Relaxed structures from a DFT study of Mo(HI)NI2 adsorbed on Mo/N-terminated β-Mo2N(001)

They can include metastable forms and reference structures, such as a clean host or a free molecule. Learned potentials proposed many of the starting structures, and made any amorphous part.

A slab (HI3Mo73N37), relaxed in rev-vdW-DF2 with the first 72 atoms held:
114
Lattice="12.0037 0 0 -3.0009 9.0027 0 0 0 27.5" pbc="T T F"
Mo 1.511 1.5 6
Mo 7.512 1.5 6
Mo -1.49 4.501 6
Mo 4.511 4.501 6
Mo 1.51 7.502 6
Mo 7.512 7.502 6
N 0.01 0 6.094
N 6.012 0 6.094
N 3.011 3.001 6.094
N 9.013 3.001 6.094
N 0.01 6.002 6.094
N 6.012 6.002 6.094
Mo 4.511 1.5 6.189
Mo 10.513 1.5 6.189
Mo 1.511 4.501 6.189
Mo 7.512 4.501 6.189
Mo -1.49 7.502 6.189
Mo 4.511 7.502 6.189
Mo 3.011 0 7.997
Mo 9.013 0 7.997
Mo 0.01 3.001 7.997
Mo 6.012 3.001 7.997
Mo 3.011 6.002 7.997
Mo 9.013 6.002 7.997
N 1.511 1.5 8.091
N 7.512 1.5 8.091
N -1.49 4.501 8.091
N 4.511 4.501 8.091
N 1.51 7.502 8.091
N 7.512 7.502 8.091
Mo 0.01 0 8.185
Mo 6.012 0 8.185
Mo 3.011 3.001 8.185
Mo 9.013 3.001 8.185
Mo 0.01 6.002 8.185
Mo 6.012 6.002 8.185
Mo 4.511 1.5 9.993
Mo 10.513 1.5 9.993
Mo 1.511 4.501 9.993
Mo 7.512 4.501 9.993
Mo -1.49 7.502 9.993
Mo 4.511 7.502 9.993
N 3.011 0 10.088
N 9.013 0 10.088
N 0.01 3.001 10.088
N 6.012 3.001 10.088
N 3.011 6.002 10.088
N 9.013 6.002 10.088
Mo 1.511 1.5 10.182
Mo 7.512 1.5 10.182
Mo -1.49 4.501 10.182
Mo 4.511 4.501 10.182
Mo 1.51 7.502 10.182
Mo 7.512 7.502 10.182
Mo 0.01 0 11.99
Mo 6.012 0 11.99
Mo 3.011 3.001 11.99
Mo 9.013 3.001 11.99
Mo 0.01 6.002 11.99
Mo 6.012 6.002 11.99
N 4.511 1.5 12.084
N 10.513 1.5 12.084
N 1.511 4.501 12.084
N 7.512 4.501 12.084
N -1.49 7.502 12.084
N 4.511 7.502 12.084
Mo 3.011 0 12.178
Mo 9.013 0 12.178
Mo 0.01 3.001 12.178
Mo 6.012 3.001 12.178
Mo 3.011 6.002 12.178
Mo 9.013 6.002 12.178
N 6.01 0 14.036
N 2.997 3.025 14.04
N 6.01 6.006 14.031
N 0.015 0.007 14.055
Mo 7.52 1.469 14.143
N 9.013 2.995 14.053
Mo 4.519 4.504 14.054
N 0.001 6.016 14.055
Mo 1.51 7.521 14.139
Mo 7.49 7.5 14.143
Mo 1.493 1.525 14.166
Mo 4.495 1.516 14.204
Mo 10.535 1.527 14.225
Mo 1.433 4.449 14.209
Mo -1.478 4.479 14.167
Mo 7.532 4.503 14.251
Mo -1.5 7.51 14.27
Mo 4.513 7.495 14.255
Mo 3.015 0.021 16.005
Mo 5.99 3.012 15.981
Mo 0.048 3.052 16.002
Mo 9.045 6.013 15.976
Mo 5.965 0.031 16.108
Mo 11.922 0.027 16.081
Mo 2.973 2.98 16.061
Mo 9.04 2.958 16.074
N 4.5 4.479 16.146
Mo 0.021 5.962 16.077
Mo 3.094 6.082 16.124
Mo 5.966 8.966 16.079
N 7.487 1.54 16.23
Mo 6.035 6.034 16.172
N 1.439 7.513 16.242
N 1.472 1.464 16.275
H 4.486 1.569 16.316
N 10.485 4.499 16.292
N 7.554 7.47 16.254
Mo 4.409 7.328 17.916
N 5.725 6.176 18.147
I 1.48 4.403 18.242
I 10.292 1.286 18.286
I 5.737 0.244 19.029

A slab (HI3Mo73N37), relaxed in rev-vdW-DF2 with the first 72 atoms held:
114
Lattice="12.0037 0 0 -3.0009 9.0027 0 0 0 27.5" pbc="T T F"
Mo 1.511 1.5 6
Mo 7.512 1.5 6
Mo -1.49 4.501 6
Mo 4.511 4.501 6
Mo 1.51 7.502 6
Mo 7.512 7.502 6
N 0.01 0 6.094
N 6.012 0 6.094
N 3.011 3.001 6.094
N 9.013 3.001 6.094
N 0.01 6.002 6.094
N 6.012 6.002 6.094
Mo 4.511 1.5 6.189
Mo 10.513 1.5 6.189
Mo 1.511 4.501 6.189
Mo 7.512 4.501 6.189
Mo -1.49 7.502 6.189
Mo 4.511 7.502 6.189
Mo 3.011 0 7.997
Mo 9.013 0 7.997
Mo 0.01 3.001 7.997
Mo 6.012 3.001 7.997
Mo 3.011 6.002 7.997
Mo 9.013 6.002 7.997
N 1.511 1.5 8.091
N 7.512 1.5 8.091
N -1.49 4.501 8.091
N 4.511 4.501 8.091
N 1.51 7.502 8.091
N 7.512 7.502 8.091
Mo 0.01 0 8.185
Mo 6.012 0 8.185
Mo 3.011 3.001 8.185
Mo 9.013 3.001 8.185
Mo 0.01 6.002 8.185
Mo 6.012 6.002 8.185
Mo 4.511 1.5 9.993
Mo 10.513 1.5 9.993
Mo 1.511 4.501 9.993
Mo 7.512 4.501 9.993
Mo -1.49 7.502 9.993
Mo 4.511 7.502 9.993
N 3.011 0 10.088
N 9.013 0 10.088
N 0.01 3.001 10.088
N 6.012 3.001 10.088
N 3.011 6.002 10.088
N 9.013 6.002 10.088
Mo 1.511 1.5 10.182
Mo 7.512 1.5 10.182
Mo -1.49 4.501 10.182
Mo 4.511 4.501 10.182
Mo 1.51 7.502 10.182
Mo 7.512 7.502 10.182
Mo 0.01 0 11.99
Mo 6.012 0 11.99
Mo 3.011 3.001 11.99
Mo 9.013 3.001 11.99
Mo 0.01 6.002 11.99
Mo 6.012 6.002 11.99
N 4.511 1.5 12.084
N 10.513 1.5 12.084
N 1.511 4.501 12.084
N 7.512 4.501 12.084
N -1.49 7.502 12.084
N 4.511 7.502 12.084
Mo 3.011 0 12.178
Mo 9.013 0 12.178
Mo 0.01 3.001 12.178
Mo 6.012 3.001 12.178
Mo 3.011 6.002 12.178
Mo 9.013 6.002 12.178
Mo 7.54 7.492 13.844
N 9.016 3.012 14.04
N 0.012 6.007 14.039
N 0.003 0.018 14.072
N 5.997 0.028 14.06
N 3.016 3.015 14.067
Mo -1.428 4.443 14.066
N 6.013 6.032 14.107
Mo 1.536 1.496 14.16
Mo 7.493 1.552 14.155
Mo 4.549 4.484 14.181
Mo 1.477 7.511 14.17
Mo 4.519 1.519 14.276
Mo 10.551 1.55 14.258
Mo 1.476 4.503 14.274
Mo 7.463 4.49 14.265
Mo -1.499 7.535 14.253
Mo 4.478 7.5 14.26
N 7.553 7.534 15.829
Mo 9.003 5.959 15.929
Mo 0.001 2.987 16
Mo 2.971 5.997 15.975
Mo -0.045 8.971 16.031
Mo 3.012 8.999 16.05
Mo 0.034 0.095 16.114
Mo 2.991 3.039 16.057
Mo 6.031 3.041 16.055
Mo 8.934 3.019 16.081
Mo -0.064 6.095 16.08
Mo 5.938 8.879 16.125
N -1.455 4.454 16.201
Mo 5.871 6.037 16.169
N 7.486 1.474 16.301
N 1.533 7.506 16.307
N 1.545 1.561 16.355
N 4.464 4.506 16.357
N 5.83 7.515 17.595
Mo 7.814 7.324 17.802
I 7.635 4.079 18.449
I -1.189 7.454 18.412
H 5.904 8.505 20.282
I 7.477 8.13 20.567

A slab (HI3Mo73N37), relaxed in rev-vdW-DF2 with the first 72 atoms held:
114
Lattice="12.0037 0 0 -3.0009 9.0027 0 0 0 27.5" pbc="T T F"
Mo 1.511 1.5 6
Mo 7.512 1.5 6
Mo -1.49 4.501 6
Mo 4.511 4.501 6
Mo 1.51 7.502 6
Mo 7.512 7.502 6
N 0.01 0 6.094
N 6.012 0 6.094
N 3.011 3.001 6.094
N 9.013 3.001 6.094
N 0.01 6.002 6.094
N 6.012 6.002 6.094
Mo 4.511 1.5 6.189
Mo 10.513 1.5 6.189
Mo 1.511 4.501 6.189
Mo 7.512 4.501 6.189
Mo -1.49 7.502 6.189
Mo 4.511 7.502 6.189
Mo 3.011 0 7.997
Mo 9.013 0 7.997
Mo 0.01 3.001 7.997
Mo 6.012 3.001 7.997
Mo 3.011 6.002 7.997
Mo 9.013 6.002 7.997
N 1.511 1.5 8.091
N 7.512 1.5 8.091
N -1.49 4.501 8.091
N 4.511 4.501 8.091
N 1.51 7.502 8.091
N 7.512 7.502 8.091
Mo 0.01 0 8.185
Mo 6.012 0 8.185
Mo 3.011 3.001 8.185
Mo 9.013 3.001 8.185
Mo 0.01 6.002 8.185
Mo 6.012 6.002 8.185
Mo 4.511 1.5 9.993
Mo 10.513 1.5 9.993
Mo 1.511 4.501 9.993
Mo 7.512 4.501 9.993
Mo -1.49 7.502 9.993
Mo 4.511 7.502 9.993
N 3.011 0 10.088
N 9.013 0 10.088
N 0.01 3.001 10.088
N 6.012 3.001 10.088
N 3.011 6.002 10.088
N 9.013 6.002 10.088
Mo 1.511 1.5 10.182
Mo 7.512 1.5 10.182
Mo -1.49 4.501 10.182
Mo 4.511 4.501 10.182
Mo 1.51 7.502 10.182
Mo 7.512 7.502 10.182
Mo 0.01 0 11.99
Mo 6.012 0 11.99
Mo 3.011 3.001 11.99
Mo 9.013 3.001 11.99
Mo 0.01 6.002 11.99
Mo 6.012 6.002 11.99
N 4.511 1.5 12.084
N 10.513 1.5 12.084
N 1.511 4.501 12.084
N 7.512 4.501 12.084
N -1.49 7.502 12.084
N 4.511 7.502 12.084
Mo 3.011 0 12.178
Mo 9.013 0 12.178
Mo 0.01 3.001 12.178
Mo 6.012 3.001 12.178
Mo 3.011 6.002 12.178
Mo 9.013 6.002 12.178
Mo 1.521 7.46 13.929
Mo 1.477 1.538 14.029
N 3.002 3.007 14.044
N 0 5.995 14.034
N -2.996 9.002 14.046
N 8.999 2.998 14.069
N 6.011 5.989 14.064
N 2.985 8.978 14.101
Mo 4.528 1.537 14.229
Mo 7.48 1.478 14.178
Mo -1.481 4.529 14.191
Mo 4.497 4.466 14.196
Mo 7.578 4.567 14.237
Mo -1.567 7.432 14.221
Mo 7.542 7.481 14.168
Mo 10.512 1.511 14.266
Mo 1.511 4.503 14.289
Mo 4.493 7.495 14.26
Mo 0.022 2.994 15.986
Mo 8.999 5.995 15.998
Mo 3.034 6.085 15.983
N 1.505 7.468 15.979
Mo 6.073 8.991 15.968
Mo 8.985 8.969 16.042
Mo 3.057 0.031 16.086
N 1.442 1.501 16.115
Mo 3.028 2.988 16.116
Mo 6.001 2.971 16.091
Mo 9.037 3.018 16.057
Mo -0.082 6.002 16.078
Mo 5.996 6.012 16.052
Mo 6.012 0.17 16.156
N 7.693 1.495 16.301
N 4.52 4.52 16.325
N 10.489 4.493 16.358
N 7.519 7.461 16.366
N 5.319 1.842 17.499
Mo 4.033 0.682 18.146
I 3.246 7.651 18.573
I -0.662 7.072 18.712
I 2.441 2.79 18.953
H -0.006 6.168 20.062

A slab (HI3Mo73N37), relaxed in rev-vdW-DF2 with the first 72 atoms held:
114
Lattice="12.0037 0 0 -3.0009 9.0027 0 0 0 27.5" pbc="T T F"
Mo 1.511 1.5 6
Mo 7.512 1.5 6
Mo -1.49 4.501 6
Mo 4.511 4.501 6
Mo 1.51 7.502 6
Mo 7.512 7.502 6
N 0.01 0 6.094
N 6.012 0 6.094
N 3.011 3.001 6.094
N 9.013 3.001 6.094
N 0.01 6.002 6.094
N 6.012 6.002 6.094
Mo 4.511 1.5 6.189
Mo 10.513 1.5 6.189
Mo 1.511 4.501 6.189
Mo 7.512 4.501 6.189
Mo -1.49 7.502 6.189
Mo 4.511 7.502 6.189
Mo 3.011 0 7.997
Mo 9.013 0 7.997
Mo 0.01 3.001 7.997
Mo 6.012 3.001 7.997
Mo 3.011 6.002 7.997
Mo 9.013 6.002 7.997
N 1.511 1.5 8.091
N 7.512 1.5 8.091
N -1.49 4.501 8.091
N 4.511 4.501 8.091
N 1.51 7.502 8.091
N 7.512 7.502 8.091
Mo 0.01 0 8.185
Mo 6.012 0 8.185
Mo 3.011 3.001 8.185
Mo 9.013 3.001 8.185
Mo 0.01 6.002 8.185
Mo 6.012 6.002 8.185
Mo 4.511 1.5 9.993
Mo 10.513 1.5 9.993
Mo 1.511 4.501 9.993
Mo 7.512 4.501 9.993
Mo -1.49 7.502 9.993
Mo 4.511 7.502 9.993
N 3.011 0 10.088
N 9.013 0 10.088
N 0.01 3.001 10.088
N 6.012 3.001 10.088
N 3.011 6.002 10.088
N 9.013 6.002 10.088
Mo 1.511 1.5 10.182
Mo 7.512 1.5 10.182
Mo -1.49 4.501 10.182
Mo 4.511 4.501 10.182
Mo 1.51 7.502 10.182
Mo 7.512 7.502 10.182
Mo 0.01 0 11.99
Mo 6.012 0 11.99
Mo 3.011 3.001 11.99
Mo 9.013 3.001 11.99
Mo 0.01 6.002 11.99
Mo 6.012 6.002 11.99
N 4.511 1.5 12.084
N 10.513 1.5 12.084
N 1.511 4.501 12.084
N 7.512 4.501 12.084
N -1.49 7.502 12.084
N 4.511 7.502 12.084
Mo 3.011 0 12.178
Mo 9.013 0 12.178
Mo 0.01 3.001 12.178
Mo 6.012 3.001 12.178
Mo 3.011 6.002 12.178
Mo 9.013 6.002 12.178
Mo 1.472 1.518 13.89
N 9.015 3 14.034
Mo 10.454 4.55 14.041
N 0.012 5.988 14.046
N 3.005 2.972 14.086
N 6.007 5.991 14.07
N -2.992 8.988 14.076
N 3.024 8.975 14.064
Mo 4.549 1.494 14.25
Mo 7.544 1.498 14.161
Mo 4.471 4.512 14.167
Mo 1.512 7.454 14.175
Mo 7.486 7.521 14.182
Mo 10.513 1.473 14.262
Mo 1.548 4.498 14.275
Mo 7.543 4.499 14.265
Mo -1.508 7.459 14.263
Mo 4.487 7.461 14.273
N 1.438 1.448 15.895
Mo 9.066 0.041 16.041
Mo 6.043 3.017 15.962
Mo 0.039 3.091 16.007
Mo 3.044 6.009 16.008
Mo 9.016 6.018 15.993
Mo 3.1 0.097 16.075
Mo 3.156 2.95 16.136
Mo 9.044 2.884 16.085
N 10.437 4.535 16.148
Mo 6.038 5.942 16.057
Mo 0.074 5.957 16.086
Mo 9.009 8.867 16.108
Mo 3.004 8.974 16.051
N 7.445 1.483 16.286
N 1.531 7.48 16.345
N 4.529 4.498 16.366
N 7.462 7.436 16.372
N 3.21 1.475 17.603
Mo 1.323 1.681 17.857
I 9.896 1.461 18.425
I 0.641 4.435 18.652
I -1.801 8.628 19.821
H 1.299 0.154 21.413

A slab (HI3Mo73N37), relaxed in rev-vdW-DF2 with the first 72 atoms held:
114
Lattice="12.0037 0 0 -3.0009 9.0027 0 0 0 27.5" pbc="T T F"
Mo 1.511 1.5 6
Mo 7.512 1.5 6
Mo -1.49 4.501 6
Mo 4.511 4.501 6
Mo 1.51 7.502 6
Mo 7.512 7.502 6
N 0.01 0 6.094
N 6.012 0 6.094
N 3.011 3.001 6.094
N 9.013 3.001 6.094
N 0.01 6.002 6.094
N 6.012 6.002 6.094
Mo 4.511 1.5 6.189
Mo 10.513 1.5 6.189
Mo 1.511 4.501 6.189
Mo 7.512 4.501 6.189
Mo -1.49 7.502 6.189
Mo 4.511 7.502 6.189
Mo 3.011 0 7.997
Mo 9.013 0 7.997
Mo 0.01 3.001 7.997
Mo 6.012 3.001 7.997
Mo 3.011 6.002 7.997
Mo 9.013 6.002 7.997
N 1.511 1.5 8.091
N 7.512 1.5 8.091
N -1.49 4.501 8.091
N 4.511 4.501 8.091
N 1.51 7.502 8.091
N 7.512 7.502 8.091
Mo 0.01 0 8.185
Mo 6.012 0 8.185
Mo 3.011 3.001 8.185
Mo 9.013 3.001 8.185
Mo 0.01 6.002 8.185
Mo 6.012 6.002 8.185
Mo 4.511 1.5 9.993
Mo 10.513 1.5 9.993
Mo 1.511 4.501 9.993
Mo 7.512 4.501 9.993
Mo -1.49 7.502 9.993
Mo 4.511 7.502 9.993
N 3.011 0 10.088
N 9.013 0 10.088
N 0.01 3.001 10.088
N 6.012 3.001 10.088
N 3.011 6.002 10.088
N 9.013 6.002 10.088
Mo 1.511 1.5 10.182
Mo 7.512 1.5 10.182
Mo -1.49 4.501 10.182
Mo 4.511 4.501 10.182
Mo 1.51 7.502 10.182
Mo 7.512 7.502 10.182
Mo 0.01 0 11.99
Mo 6.012 0 11.99
Mo 3.011 3.001 11.99
Mo 9.013 3.001 11.99
Mo 0.01 6.002 11.99
Mo 6.012 6.002 11.99
N 4.511 1.5 12.084
N 10.513 1.5 12.084
N 1.511 4.501 12.084
N 7.512 4.501 12.084
N -1.49 7.502 12.084
N 4.511 7.502 12.084
Mo 3.011 0 12.178
Mo 9.013 0 12.178
Mo 0.01 3.001 12.178
Mo 6.012 3.001 12.178
Mo 3.011 6.002 12.178
Mo 9.013 6.002 12.178
Mo 7.493 1.522 13.896
N 6.019 0.014 14.048
N 9.036 2.987 14.043
N -2.992 8.998 14.043
Mo 1.508 1.5 14.147
N 3.007 3.022 14.057
N 0.007 5.995 14.053
N 6.021 5.991 14.07
Mo 1.534 7.481 14.063
Mo 7.53 7.468 14.087
Mo 10.583 1.566 14.243
Mo -1.48 4.469 14.188
Mo 4.534 4.529 14.218
Mo 4.442 7.47 14.246
Mo 4.528 1.527 14.254
Mo 1.52 4.499 14.284
Mo 7.516 4.486 14.259
Mo -1.526 7.475 14.255
N 7.568 1.488 15.912
Mo -0.005 0.03 16.034
Mo 3.023 0.025 15.981
Mo 0.023 2.996 15.988
Mo 6.082 2.999 15.994
Mo -0.047 5.992 16.046
Mo 9.045 5.982 15.979
Mo 3.044 2.959 16.057
Mo 9.028 3.032 16.08
Mo 3.011 6.014 16.068
Mo 5.918 6.111 16.139
N 7.655 7.447 16.183
N 1.448 7.466 16.169
Mo 2.99 8.948 16.216
Mo 5.913 8.906 16.174
N 1.493 1.52 16.283
N 4.527 4.471 16.349
N -1.457 4.475 16.385
N 5.505 7.535 17.549
Mo 4.101 8.654 18.229
I 3.676 0.808 18.649
I 7.491 2.511 18.706
I 2.837 6.255 18.95
H 2.2 0.935 19.536
